Relaxed structures: R-3m Bi2GeTe4(0001) on R-3m YOF(0001)

3 cells of Bi2GeTe4(0001) on 4 of YOF(0001), with [1-100] along [1-210]; the film is strained by +0.9% and +0.9% in the plane and −0.4% along its normal. The learned potential PET-MAD placed the film on the substrate, for up to three pairs of terminations. DFT then relaxed up to 6 Å on each side of the interface, with the rest of the substrate held and the rest of the film rigid, and the same atoms of each slab alone.

The interface (12 Bi, 24 F, 6 Ge, 24 O, 24 Te and 24 Y atoms), relaxed in r2SCAN+rVV10:
114
Lattice="7.5721 0 0 -3.786 6.5576 0 0 0 60.48" pbc="T T F"
F 1.896 1.097 7.581
F 5.682 1.097 7.581
F 0.003 4.375 7.581
F 3.789 4.375 7.581
Y 0 2.186 8.643
Y 3.786 2.186 8.643
Y -1.893 5.464 8.643
Y 1.893 5.464 8.643
O 0.001 0 9.214
O 3.788 0 9.214
O -1.891 3.279 9.214
O 1.895 3.279 9.214
O 0 2.186 10.899
O 3.787 2.186 10.899
O -1.893 5.465 10.899
O 1.894 5.465 10.899
Y -0.001 0.001 11.462
Y 3.785 0.001 11.462
Y -1.894 3.279 11.462
Y 1.892 3.279 11.462
F 1.893 1.093 12.521
F 5.679 1.093 12.521
F 0 4.372 12.521
F 3.786 4.372 12.521
F 0 0 13.878
F 3.786 0 13.878
F -1.893 3.279 13.878
F 1.893 3.279 13.878
Y 1.893 1.093 14.924
Y 5.679 1.093 14.924
Y 0 4.372 14.924
Y 3.786 4.372 14.924
O 0 2.186 15.48
O 3.786 2.186 15.48
O -1.893 5.465 15.48
O 1.893 5.465 15.48
O 1.893 1.093 17.197
O 5.679 1.093 17.197
O 0 4.372 17.197
O 3.786 4.372 17.197
Y 0 2.186 17.752
Y 3.786 2.186 17.752
Y -1.893 5.465 17.752
Y 1.893 5.465 17.752
F 0 0 18.799
F 3.786 0 18.799
F -1.893 3.279 18.799
F 1.893 3.279 18.799
F 0 2.185 20.162
F 3.786 2.186 20.162
F -1.893 5.465 20.162
F 1.892 5.465 20.162
Y 0.001 0.001 21.208
Y 1.893 3.279 21.213
Y 5.676 3.28 21.209
Y 0 6.554 21.208
O 1.896 1.093 21.771
O 5.678 1.093 21.77
O -0.002 4.367 21.771
O 3.784 4.374 21.771
O 0.005 0.004 23.453
O 1.892 3.28 23.462
O 5.673 3.282 23.455
O 0 6.548 23.454
Y 1.895 1.089 24.021
Y 5.679 1.091 24.013
Y -0.005 4.37 24.025
Y 3.786 4.376 24.023
F 3.775 2.15 25.052
F -0.02 2.209 25.061
F -1.898 5.464 25.085
F 1.925 5.475 25.065
Te 0.542 0.969 27.993
Te 4.321 3.229 28
Te 0.481 5.367 27.992
Bi 5.566 1.002 29.71
Bi 1.776 3.188 29.7
Bi -2.007 5.375 29.721
Te 3.058 1.02 31.786
Te -0.737 3.163 31.785
Te 3.019 5.376 31.784
Ge 0.512 1.001 33.425
Ge 4.298 3.187 33.425
Ge 0.512 5.372 33.425
Te 5.565 1 35.07
Te 1.779 3.186 35.07
Te -2.007 5.372 35.07
Bi 3.037 1.002 37.15
Bi -0.749 3.188 37.15
Bi 3.037 5.373 37.15
Te 0.516 1 38.877
Te 4.302 3.186 38.877
Te 0.516 5.371 38.877
Te 5.565 1 42.009
Te 1.779 3.186 42.009
Te -2.007 5.372 42.009
Bi 3.039 1.003 43.738
Bi -0.747 3.189 43.738
Bi 3.039 5.375 43.738
Te 0.518 1 45.819
Te 4.304 3.185 45.819
Te 0.518 5.371 45.819
Ge 5.56 1.001 47.465
Ge 1.774 3.187 47.465
Ge -2.012 5.372 47.465
Te 3.043 1.001 49.097
Te -0.743 3.187 49.097
Te 3.043 5.373 49.097
Bi 0.517 1.004 51.192
Bi 4.303 3.19 51.192
Bi 0.517 5.376 51.192
Te 5.567 1.002 52.911
Te 1.781 3.188 52.911
Te -2.005 5.373 52.911

The strained slab of R-3m Bi2GeTe4(0001) alone (12 Bi, 6 Ge and 24 Te atoms), relaxed in r2SCAN+rVV10:
42
Lattice="7.5721 0 0 -3.786 6.5576 0 0 0 38.4" pbc="T T F"
Te 0.516 0.999 6.737
Te 4.299 3.185 6.737
Te 0.513 5.369 6.738
Bi 5.559 0.998 8.459
Bi 1.773 3.182 8.46
Bi -2.013 5.368 8.46
Te 3.038 0.997 10.55
Te -0.747 3.184 10.549
Te 3.035 5.369 10.549
Ge 0.506 0.996 12.177
Ge 4.293 3.182 12.177
Ge 0.506 5.368 12.177
Te 5.559 0.995 13.822
Te 1.773 3.181 13.822
Te -2.013 5.367 13.822
Bi 3.031 0.997 15.902
Bi -0.755 3.183 15.902
Bi 3.031 5.369 15.902
Te 0.511 0.995 17.629
Te 4.297 3.181 17.629
Te 0.511 5.366 17.629
Te 5.56 0.995 20.761
Te 1.774 3.181 20.761
Te -2.012 5.367 20.761
Bi 3.034 0.998 22.49
Bi -0.752 3.184 22.49
Bi 3.034 5.37 22.49
Te 0.513 0.995 24.571
Te 4.299 3.181 24.571
Te 0.513 5.366 24.571
Ge 5.555 0.996 26.217
Ge 1.768 3.182 26.217
Ge -2.018 5.368 26.217
Te 3.037 0.996 27.849
Te -0.749 3.182 27.849
Te 3.037 5.368 27.849
Bi 0.512 1 29.944
Bi 4.298 3.185 29.944
Bi 0.512 5.371 29.944
Te 5.562 0.997 31.663
Te 1.776 3.183 31.663
Te -2.01 5.369 31.663
